Relaxed structures from a DFT study of the ligand transfer F* + HCl → Cl* + HF, which hands Cl to a top Hf atom (originally bonded to 5 F and 3 O) on fluorinated monoclinic HfO2(-111), with 18.3 F per nm²

They can include metastable forms and reference structures, such as a clean host or a free molecule. Learned potentials proposed many of the starting structures, and made any amorphous part.

A slab (ClF48HHf36O48), relaxed in r2SCAN+rVV10 with the first 48 atoms held:
134
Lattice="11.8704 0 0 -4.9449 11.0328 0 0 0 25" pbc="T T F"
F 9.338 1.95 6.002
F 3.736 5.632 6
F -1.868 9.308 6
F 6.496 1.331 6.55
F 0.893 5.012 6.549
F 7.156 8.689 6.55
F 2.478 2.904 6.79
F 8.741 6.584 6.793
F 3.136 10.257 6.793
F -0.059 2.375 6.91
F 6.208 6.051 6.912
F 0.603 9.726 6.913
F 7.902 3.656 7.112
F 2.297 7.333 7.113
F -3.308 11.009 7.113
F 10.588 0.273 7.436
F 4.982 3.952 7.436
F -0.624 7.63 7.437
O 4.238 0.622 7.831
Hf 9.644 2.478 7.787
O -1.368 4.301 7.831
Hf 4.039 6.155 7.787
O 4.898 7.978 7.832
Hf -1.566 9.832 7.787
Hf 6.326 0.195 8.047
Hf 0.721 3.875 8.045
Hf 6.986 7.552 8.046
Hf 3.796 2.488 8.232
Hf -1.809 6.166 8.234
Hf 4.457 9.844 8.233
F 8.348 0.873 8.5
F 2.743 4.551 8.499
F -2.862 8.229 8.502
Hf 0.484 0.349 8.714
Hf 6.749 4.027 8.713
Hf 1.143 7.705 8.713
F 1.806 2.053 8.871
O 5.873 2.157 8.941
F 8.072 5.729 8.873
O 0.267 5.835 8.941
F 2.467 9.407 8.875
O 6.533 9.512 8.942
O -0.677 2.062 9.205
O 5.588 5.74 9.205
O -0.017 9.419 9.206
O 8.494 3.226 9.455
O 2.889 6.904 9.455
O -2.716 10.583 9.456
O 3.812 2.911 10.168
O -1.795 6.594 10.169
O 4.472 10.268 10.181
O 6.607 0.202 10.489
O 0.993 3.876 10.469
O 7.257 7.562 10.482
O 0.21 0.251 10.818
O 6.478 3.927 10.815
O 0.872 7.609 10.815
Hf 5.505 1.972 11.089
Hf -0.102 5.647 11.084
Hf 6.159 9.332 11.102
O 4.21 0.421 11.266
Hf -0.292 2.312 11.295
O -1.396 4.097 11.258
Hf 5.974 5.99 11.296
O 4.87 7.776 11.285
Hf 0.37 9.668 11.296
O 9.632 1.685 11.539
Hf 8.531 3.472 11.511
O 4.026 5.36 11.528
Hf 2.921 7.14 11.511
O -1.577 9.041 11.536
Hf -2.679 10.827 11.514
Hf 8.351 0.13 11.736
Hf 2.738 3.808 11.709
Hf -2.865 7.486 11.714
O 1.761 1.853 11.985
O 8.02 5.531 11.986
O 2.431 9.201 11.99
O 7.247 1.902 12.343
O 1.633 5.575 12.318
O -3.961 9.261 12.334
O 4.431 2.868 12.631
O -1.173 6.535 12.633
O 5.091 10.223 12.675
O -0.257 2.576 13.348
O 0.408 9.923 13.346
O 5.994 6.22 13.354
O 2.645 0.049 13.611
O 8.924 3.739 13.597
O 3.284 7.352 13.607
O -3.233 7.292 13.847
F 0.165 0.076 13.919
O 2.37 3.632 13.851
F 6.437 3.731 13.934
F 0.826 7.408 13.931
O 3.028 10.971 13.884
Hf 1.491 1.768 14.081
Hf 7.757 5.437 14.088
Hf 2.148 9.107 14.072
F 5.482 1.233 14.308
F -0.103 4.904 14.319
F 6.185 8.553 14.299
Hf 4.438 3.288 14.572
Hf -1.158 6.956 14.571
Hf 5.122 10.645 14.625
Hf 7.516 1.91 14.741
Hf -3.665 9.258 14.743
Hf 1.927 5.59 14.759
O -1.572 8.83 14.935
O 9.605 1.486 14.954
Hf -1.409 3.31 15.026
O 4.014 5.155 14.98
Hf 4.863 6.979 15.023
Hf -0.741 10.662 15.045
F 3.944 9.103 15.287
F 3.242 1.836 15.379
F -2.353 5.504 15.382
F 0.331 2.111 15.686
F 6.602 5.817 15.695
F 1.013 9.481 15.687
F 8.305 3.401 15.89
F 2.732 7.056 15.931
F -2.833 10.719 15.92
F 5.751 2.899 16.017
F 0.181 6.554 16.011
F 6.574 10.174 15.964
F 7.274 0.811 16.247
F 1.758 4.432 16.245
F 8.088 8.088 16.233
F 4.542 0.163 16.821
F -1.1 3.814 16.817
F 5.219 7.58 16.805
H 5.028 9.429 17.825
Cl 4.396 10.555 17.826

A slab (ClF48HHf36O48), relaxed in r2SCAN+rVV10 with the first 48 atoms held:
134
Lattice="11.8704 0 0 -4.9449 11.0328 0 0 0 25" pbc="T T F"
F 9.338 1.95 6.002
F 3.736 5.632 6
F -1.868 9.308 6
F 6.496 1.331 6.55
F 0.893 5.012 6.549
F 7.156 8.689 6.55
F 2.478 2.904 6.79
F 8.741 6.584 6.793
F 3.136 10.257 6.793
F -0.059 2.375 6.91
F 6.208 6.051 6.912
F 0.603 9.726 6.913
F 7.902 3.656 7.112
F 2.297 7.333 7.113
F -3.308 11.009 7.113
F 10.588 0.273 7.436
F 4.982 3.952 7.436
F -0.624 7.63 7.437
O 4.238 0.622 7.831
Hf 9.644 2.478 7.787
O -1.368 4.301 7.831
Hf 4.039 6.155 7.787
O 4.898 7.978 7.832
Hf -1.566 9.832 7.787
Hf 6.326 0.195 8.047
Hf 0.721 3.875 8.045
Hf 6.986 7.552 8.046
Hf 3.796 2.488 8.232
Hf -1.809 6.166 8.234
Hf 4.457 9.844 8.233
F 8.348 0.873 8.5
F 2.743 4.551 8.499
F -2.862 8.229 8.502
Hf 0.484 0.349 8.714
Hf 6.749 4.027 8.713
Hf 1.143 7.705 8.713
F 1.806 2.053 8.871
O 5.873 2.157 8.941
F 8.072 5.729 8.873
O 0.267 5.835 8.941
F 2.467 9.407 8.875
O 6.533 9.512 8.942
O -0.677 2.062 9.205
O 5.588 5.74 9.205
O -0.017 9.419 9.206
O 8.494 3.226 9.455
O 2.889 6.904 9.455
O -2.716 10.583 9.456
O 3.811 2.911 10.171
O -1.794 6.594 10.171
O 4.471 10.267 10.175
O 6.604 0.202 10.484
O 0.996 3.88 10.476
O 7.26 7.56 10.479
O 0.211 0.251 10.817
O 6.476 3.926 10.815
O 0.871 7.606 10.815
Hf 5.504 1.972 11.09
Hf -0.103 5.65 11.088
Hf 6.164 9.328 11.093
O 4.212 0.419 11.27
Hf -0.293 2.312 11.293
O -1.395 4.097 11.258
Hf 5.972 5.988 11.296
O 4.871 7.775 11.276
Hf 0.369 9.665 11.3
O 9.631 1.684 11.536
Hf 8.53 3.471 11.51
O 4.024 5.361 11.531
Hf 2.923 7.147 11.513
O -1.579 9.039 11.536
Hf -2.68 10.825 11.515
Hf 8.344 0.129 11.723
Hf 2.737 3.808 11.714
Hf -2.868 7.486 11.716
O 1.759 1.853 11.987
O 8.02 5.532 11.982
O 2.422 9.202 11.992
O 7.247 1.902 12.339
O 1.636 5.579 12.331
O -3.966 9.258 12.334
O 4.433 2.868 12.637
O -1.176 6.538 12.639
O 5.092 10.218 12.65
O -0.259 2.566 13.347
O 5.994 6.212 13.353
O 0.397 9.9 13.354
O 2.654 0.056 13.604
O 8.933 3.753 13.592
O 3.306 7.391 13.61
F 0.168 0.061 13.934
O 2.369 3.623 13.856
F 6.443 3.718 13.945
O -3.242 7.292 13.856
F 0.827 7.397 13.943
O 3.02 10.963 13.86
Hf 1.493 1.759 14.085
Hf 7.754 5.435 14.084
Hf 2.149 9.104 14.092
F 5.484 1.212 14.305
F -0.109 4.895 14.322
F 6.155 8.551 14.299
Hf 4.445 3.284 14.574
Hf -1.166 6.96 14.577
Hf 5.109 10.64 14.585
Hf 7.508 1.881 14.763
Hf 1.917 5.579 14.761
Hf -3.698 9.247 14.773
O 9.601 1.485 14.904
Hf -1.418 3.304 15.008
O 4.001 5.149 14.982
Hf 4.855 6.974 15.037
O -1.605 8.828 14.963
Hf -0.754 10.651 15.035
F 3.245 1.834 15.381
F -2.351 5.497 15.387
F 3.917 9.176 15.378
F 0.328 2.124 15.685
F 6.603 5.797 15.693
F 0.99 9.467 15.694
F 8.314 3.374 15.892
F 2.704 7.067 15.91
F -2.888 10.739 15.906
F 5.769 2.851 16.014
F 0.156 6.545 16.021
F 6.478 10.172 15.986
F 7.337 0.729 16.243
F 1.735 4.433 16.253
F 8.036 8.082 16.254
F 4.512 0.155 16.814
F -1.129 3.776 16.835
F 5.175 7.507 16.817
H 10.414 2.204 18.048
Cl 10.018 0.992 18.24

A slab (ClF48HHf36O48), relaxed in r2SCAN+rVV10 with the first 48 atoms held:
134
Lattice="11.8704 0 0 -4.9449 11.0328 0 0 0 25" pbc="T T F"
F 9.338 1.95 6.002
F 3.736 5.632 6
F -1.868 9.308 6
F 6.496 1.331 6.55
F 0.893 5.012 6.549
F 7.156 8.689 6.55
F 2.478 2.904 6.79
F 8.741 6.584 6.793
F 3.136 10.257 6.793
F -0.059 2.375 6.91
F 6.208 6.051 6.912
F 0.603 9.726 6.913
F 7.902 3.656 7.112
F 2.297 7.333 7.113
F -3.308 11.009 7.113
F 10.588 0.273 7.436
F 4.982 3.952 7.436
F -0.624 7.63 7.437
O 4.238 0.622 7.831
Hf 9.644 2.478 7.787
O -1.368 4.301 7.831
Hf 4.039 6.155 7.787
O 4.898 7.978 7.832
Hf -1.566 9.832 7.787
Hf 6.326 0.195 8.047
Hf 0.721 3.875 8.045
Hf 6.986 7.552 8.046
Hf 3.796 2.488 8.232
Hf -1.809 6.166 8.234
Hf 4.457 9.844 8.233
F 8.348 0.873 8.5
F 2.743 4.551 8.499
F -2.862 8.229 8.502
Hf 0.484 0.349 8.714
Hf 6.749 4.027 8.713
Hf 1.143 7.705 8.713
F 1.806 2.053 8.871
O 5.873 2.157 8.941
F 8.072 5.729 8.873
O 0.267 5.835 8.941
F 2.467 9.407 8.875
O 6.533 9.512 8.942
O -0.677 2.062 9.205
O 5.588 5.74 9.205
O -0.017 9.419 9.206
O 8.494 3.226 9.455
O 2.889 6.904 9.455
O -2.716 10.583 9.456
O 3.812 2.909 10.181
O -1.795 6.589 10.174
O 4.474 10.27 10.168
O 6.6 0.203 10.482
O 1.004 3.889 10.499
O 7.263 7.558 10.485
O 0.212 0.254 10.818
O 6.473 3.927 10.819
O 0.875 7.602 10.817
Hf 5.505 1.973 11.107
Hf -0.121 5.66 11.109
Hf 6.171 9.327 11.088
O 4.214 0.419 11.28
Hf -0.287 2.322 11.305
O -1.401 4.099 11.26
Hf 5.976 5.992 11.297
O 4.865 7.777 11.258
Hf 0.365 9.665 11.291
O 9.641 1.684 11.548
Hf 8.53 3.469 11.515
O 4.021 5.36 11.538
Hf 2.933 7.153 11.492
O -1.584 9.042 11.513
Hf -2.683 10.824 11.512
Hf 8.351 0.128 11.709
Hf 2.754 3.787 11.728
Hf -2.85 7.485 11.733
O 1.764 1.851 11.992
O 8.027 5.528 11.98
O 2.423 9.201 11.985
O 7.252 1.899 12.333
O -3.97 9.258 12.34
O 1.638 5.58 12.363
O 5.088 10.204 12.63
O 4.432 2.848 12.681
O -1.157 6.559 12.657
O 6.004 6.272 13.338
O 0.379 9.856 13.346
O -0.225 2.638 13.352
O 2.627 0.029 13.587
O 8.895 3.721 13.611
O 3.26 7.366 13.603
O 3.028 10.959 13.841
F 0.137 0.086 13.915
O 2.386 3.606 13.896
F 6.428 3.749 13.916
O -3.255 7.303 13.862
Hf 1.488 1.749 14.089
Hf 7.741 5.445 14.066
F 0.809 7.373 14.146
Hf 2.13 9.111 14.081
F 5.537 1.174 14.301
F 6.141 8.583 14.316
F -0.117 5.008 14.432
Hf 4.494 3.269 14.645
Hf 2.021 5.601 14.573
Hf 5.086 10.638 14.567
Hf 7.572 1.896 14.738
Hf -1.23 6.986 14.667
Hf -3.702 9.295 14.735
O 9.669 1.492 14.881
O 4.051 5.161 14.864
O -1.649 8.889 14.944
Hf -0.755 10.671 15.032
Hf -1.394 3.342 15.058
Hf 4.864 7.003 15.057
F 3.294 1.75 15.308
F -2.426 5.473 15.383
F 3.905 9.147 15.358
F 0.37 2.176 15.7
F 6.581 5.79 15.683
F 1.015 9.55 15.691
F 8.402 3.324 15.939
F 2.749 7.015 15.9
F -2.967 10.817 15.875
F 5.966 2.771 15.961
F 6.409 10.242 16.008
F 7.51 0.706 16.221
F 1.593 4.695 16.216
F 8.006 8.143 16.231
F -0.291 6.818 16.323
F 4.455 0.119 16.838
F 5.183 7.495 16.844
F -1.087 3.816 16.855
H 2.716 4.16 17.431
Cl 3.883 3.61 17.601

A slab (ClF47Hf36O48), relaxed in r2SCAN+rVV10 with the first 48 atoms held:
132
Lattice="11.8704 0 0 -4.9449 11.0328 0 0 0 25" pbc="T T F"
F 9.338 1.95 6.002
F 3.736 5.632 6
F -1.868 9.308 6
F 6.496 1.331 6.55
F 0.893 5.012 6.549
F 7.156 8.689 6.55
F 2.478 2.904 6.79
F 8.741 6.584 6.793
F 3.136 10.257 6.793
F -0.059 2.375 6.91
F 6.208 6.051 6.912
F 0.603 9.726 6.913
F 7.902 3.656 7.112
F 2.297 7.333 7.113
F -3.308 11.009 7.113
F 10.588 0.273 7.436
F 4.982 3.952 7.436
F -0.624 7.63 7.437
O 4.238 0.622 7.831
Hf 9.644 2.478 7.787
O -1.368 4.301 7.831
Hf 4.039 6.155 7.787
O 4.898 7.978 7.832
Hf -1.566 9.832 7.787
Hf 6.326 0.195 8.047
Hf 0.721 3.875 8.045
Hf 6.986 7.552 8.046
Hf 3.796 2.488 8.232
Hf -1.809 6.166 8.234
Hf 4.457 9.844 8.233
F 8.348 0.873 8.5
F 2.743 4.551 8.499
F -2.862 8.229 8.502
Hf 0.484 0.349 8.714
Hf 6.749 4.027 8.713
Hf 1.143 7.705 8.713
F 1.806 2.053 8.871
O 5.873 2.157 8.941
F 8.072 5.729 8.873
O 0.267 5.835 8.941
F 2.467 9.407 8.875
O 6.533 9.512 8.942
O -0.677 2.062 9.205
O 5.588 5.74 9.205
O -0.017 9.419 9.206
O 8.494 3.226 9.455
O 2.889 6.904 9.455
O -2.716 10.583 9.456
O 3.813 2.915 10.177
O -1.793 6.595 10.169
O 4.471 10.265 10.173
O 6.607 0.211 10.491
O 1.001 3.883 10.489
O 7.261 7.554 10.477
O 0.209 0.252 10.817
O 6.48 3.925 10.818
O 0.87 7.607 10.817
Hf 5.49 1.982 11.111
Hf -0.097 5.65 11.089
Hf 6.167 9.325 11.09
O 4.206 0.42 11.251
Hf -0.287 2.315 11.297
O -1.399 4.101 11.259
Hf 5.969 5.985 11.295
O 4.873 7.772 11.272
Hf 0.37 9.675 11.305
O 9.629 1.683 11.536
Hf 8.535 3.473 11.5
O 4.023 5.362 11.529
Hf 2.922 7.151 11.515
Hf -2.68 10.826 11.512
O -1.571 9.038 11.556
Hf 8.348 0.119 11.711
Hf 2.754 3.801 11.737
Hf -2.868 7.484 11.712
O 1.768 1.848 11.981
O 8.025 5.527 11.991
O 2.412 9.207 11.999
O 1.639 5.582 12.344
O -3.966 9.256 12.329
O 7.245 1.905 12.365
O -1.188 6.532 12.631
O 5.092 10.204 12.642
O 4.454 2.857 12.672
O -0.238 2.599 13.334
O 5.987 6.189 13.353
O 0.427 10.004 13.358
O 2.643 0.049 13.596
O 8.878 3.699 13.602
O 3.297 7.408 13.592
F 0.159 0.06 13.933
O 2.36 3.621 13.87
O -3.251 7.293 13.856
F 0.795 7.446 13.891
O 3.042 10.968 13.859
Hf 1.485 1.759 14.077
F 6.43 3.689 14.129
Hf 7.737 5.435 14.088
Hf 2.14 9.11 14.111
F -0.118 4.918 14.298
F 6.169 8.56 14.308
F 5.557 1.309 14.511
Hf 7.644 1.914 14.643
Hf -1.181 6.987 14.561
Hf 5.106 10.639 14.58
Hf 4.399 3.317 14.665
Hf 1.901 5.617 14.73
Hf -3.689 9.267 14.747
O 9.688 1.511 14.82
O 3.958 5.214 14.949
O -1.609 8.861 14.92
Hf -1.381 3.346 15.04
Hf 4.845 7.003 15.041
Hf -0.755 10.687 15.041
F 3.935 9.143 15.349
F 3.221 1.79 15.37
F -2.346 5.494 15.355
F 0.333 2.148 15.683
F 6.616 5.879 15.694
F 0.932 9.428 15.684
F 8.345 3.386 15.889
F 2.627 7.15 15.863
F -2.93 10.757 15.893
F 0.141 6.571 15.992
F 6.422 10.213 16.016
F 1.732 4.475 16.23
F 5.382 3.124 16.303
F 8.043 8.13 16.25
Cl 7.539 0.682 16.686
F -1.089 3.827 16.836
F 4.433 0.071 16.86
F 5.086 7.457 16.852
